Relaxed point defects in TeCa2Sr10Al10Ga4O32 (I-4)

Each is one defect in a periodic cell, named by the atoms that it adds and removes. Nearby atoms may have rearranged, and its site needn't be the most stable one. Unless it was free, the lattice is the bulk crystal's, which may come from another functional.

Be in place of one Al atom (Al9BeCa2Ga4O32Sr10Te, charge -1), loosely relaxed in r2SCAN:
59
Lattice="6.1647 6.1647 -6.2395 6.1647 6.1647 6.2395 6.1647 -6.1647 -6.2395" pbc="T T T"
O 13.019 2.378 -9.917
O 9.917 0.444 -9.747
Ca 12.346 0.024 -9.482
O 8.751 -1.872 -8.475
Ga 9.37 -0.163 -8.08
Al 7.726 -3.132 -7.76
Sr 13.789 3.045 -7.741
Sr 7.692 3.341 -7.708
O 11.052 -0.546 -7.317
O 15.817 4.274 -7.325
O 8.327 0.897 -7.063
O 6.744 -2.492 -6.423
Te 6.191 -6.108 -6.199
O 9.833 5.589 -6.053
Sr 12.364 6.157 -6.078
O 13.284 3.948 -5.435
O 11.767 1.251 -5.15
O 8.042 3.41 -5.216
Al 6.366 2.912 -4.859
Sr 15.79 4.462 -4.878
Al 5.951 -2.874 -4.844
Sr 9.258 1.333 -4.762
Al 9.213 4.613 -4.711
Ga 12.2 2.926 -4.424
O 5.579 -1.219 -4.252
O 6.716 1.258 -4.236
O 10.502 3.6 -4.032
O 5.538 3.862 -3.662
O 8.597 5.71 -3.477
Al 6.169 -0.001 -3.133
Ca 12.265 -0.06 -2.956
O 12.793 2.399 -2.745
O 10 0.686 -2.582
O 9.82 8.024 -2.165
O 7.426 -0.571 -2.04
O 4.924 0.553 -2.016
Ga 9.137 6.352 -1.802
Sr 10.648 2.807 -1.47
Sr 4.851 3.104 -1.5
Be 10.75 9.292 -1.522
Al 9.1 -0.263 -1.441
Al 3.27 0.21 -1.386
O 7.419 6.697 -1.078
O 2.78 1.879 -1.012
O 10.081 5.197 -0.786
Sr 12.232 6.257 -0.211
O 11.687 8.772 -0.166
Al 6.156 6.155 0.009
O 8.726 0.576 0.132
O 5.251 2.184 0.784
O 10.452 2.764 1.041
O 6.677 4.89 1.107
Al 9.283 1.546 1.514
Sr 2.866 1.693 1.529
Sr 9.184 4.803 1.52
Ga 6.247 3.208 1.886
O 7.98 2.539 2.199
O 5.62 3.723 3.535
O 8.488 5.477 3.711

Be in place of one Al atom (Al9BeCa2Ga4O32Sr10Te, charge +1), loosely relaxed in r2SCAN:
59
Lattice="6.1647 6.1647 -6.2395 6.1647 6.1647 6.2395 6.1647 -6.1647 -6.2395" pbc="T T T"
O 9.946 0.491 -9.656
O 8.731 -1.846 -8.448
Ga 9.424 -0.179 -7.994
Sr 13.601 3.163 -7.905
Al 7.695 -3.119 -7.771
Sr 7.855 3.179 -7.734
O 11.104 -0.668 -7.286
O 15.786 4.349 -7.199
O 8.421 0.867 -6.931
O 6.615 -2.523 -6.514
Al 12.331 0.005 -6.219
O 9.794 5.641 -5.982
Sr 12.339 6.174 -6.037
Te 6.205 -5.679 -5.921
O 13.19 3.889 -5.575
O 7.981 3.436 -5.201
O 11.696 1.21 -5.122
Be 5.855 -2.893 -5.031
Al 6.342 2.843 -4.846
Sr 15.547 4.497 -4.694
Al 9.176 4.613 -4.674
Sr 9.232 1.322 -4.613
Ga 12.149 2.908 -4.468
O 6.635 -4.265 -4.436
O 6.651 1.201 -4.216
O 5.809 -1.492 -4.137
O 10.467 3.589 -4.032
O 5.425 3.821 -3.751
O 8.569 5.697 -3.422
Al 6.176 -0.105 -3.125
Ca 6.136 5.976 -3.115
Ca 12.344 0.051 -2.992
O 12.831 2.402 -2.817
O 10.093 0.708 -2.424
O 9.654 8.108 -2.235
O 4.871 0.424 -2.051
O 7.456 -0.493 -1.98
Ga 9.043 6.392 -1.758
Sr 4.831 3.029 -1.555
Sr 10.639 2.982 -1.478
Al 10.755 9.31 -1.535
Al 9.083 -0.164 -1.327
Al 3.238 0.191 -1.347
O 7.319 6.845 -1.136
O 2.754 1.873 -1.013
O 10.066 5.393 -0.68
O 11.78 8.713 -0.221
Sr 12.377 6.058 -0.126
O 8.701 0.563 0.266
O 5.317 2.259 0.786
O 10.448 2.822 0.978
O 6.834 4.973 1.121
Sr 2.974 1.684 1.5
Al 9.345 1.601 1.566
Sr 9.346 4.842 1.67
Ga 6.377 3.293 1.823
O 8.037 2.582 2.278
O 5.7 3.805 3.503
O 8.358 5.441 3.864

Be in place of one Al atom (Al9BeCa2Ga4O32Sr10Te, atomic moments summing to 0.6 μB), loosely relaxed in r2SCAN:
59
Lattice="6.1647 6.1647 -6.2395 6.1647 6.1647 6.2395 6.1647 -6.1647 -6.2395" pbc="T T T"
Te 12.31 0.036 -12.437
O 12.902 2.299 -10.041
O 9.903 0.453 -9.687
Ca 12.3 0.072 -9.424
O 8.719 -1.851 -8.43
Ga 9.409 -0.174 -8.01
Sr 13.597 3.121 -7.883
Sr 7.857 3.214 -7.758
Al 7.701 -3.13 -7.738
O 11.098 -0.597 -7.305
O 15.752 4.31 -7.249
O 8.397 0.883 -6.965
O 6.706 -2.618 -6.382
O 9.791 5.611 -6.027
Sr 12.326 6.19 -6.043
O 13.194 3.944 -5.486
O 7.989 3.457 -5.235
O 11.73 1.232 -5.122
Be 5.926 -2.904 -4.807
Al 6.352 2.871 -4.845
Sr 15.582 4.482 -4.733
Al 9.184 4.628 -4.688
Sr 9.241 1.349 -4.649
Ga 12.15 2.927 -4.429
O 5.661 -1.325 -4.207
O 6.7 1.244 -4.208
O 10.453 3.593 -4.012
O 5.44 3.851 -3.749
O 8.543 5.718 -3.466
Al 6.162 -0.048 -3.128
O 12.796 2.405 -2.76
O 10.048 0.705 -2.481
O 9.72 8.048 -2.249
O 7.43 -0.513 -2
O 4.908 0.516 -2.02
Ga 9.073 6.356 -1.798
Sr 4.824 3.076 -1.55
Al 10.759 9.288 -1.545
Al 9.07 -0.196 -1.373
Al 3.269 0.192 -1.381
Sr 10.677 2.909 -1.417
O 7.388 6.796 -1.087
O 2.747 1.85 -1.039
O 10.094 5.301 -0.759
O 11.772 8.712 -0.208
Sr 12.372 6.024 -0.106
Al 6.177 6.173 0.018
O 8.715 0.569 0.216
O 5.248 2.256 0.782
O 10.539 2.72 1.03
O 6.791 4.942 1.107
Al 9.339 1.573 1.549
Sr 2.748 1.746 1.474
Sr 9.343 4.779 1.598
Ga 6.337 3.26 1.805
O 8.022 2.564 2.223
Ca 6.181 6.179 3.231
O 5.713 3.778 3.495
O 8.448 5.433 3.776
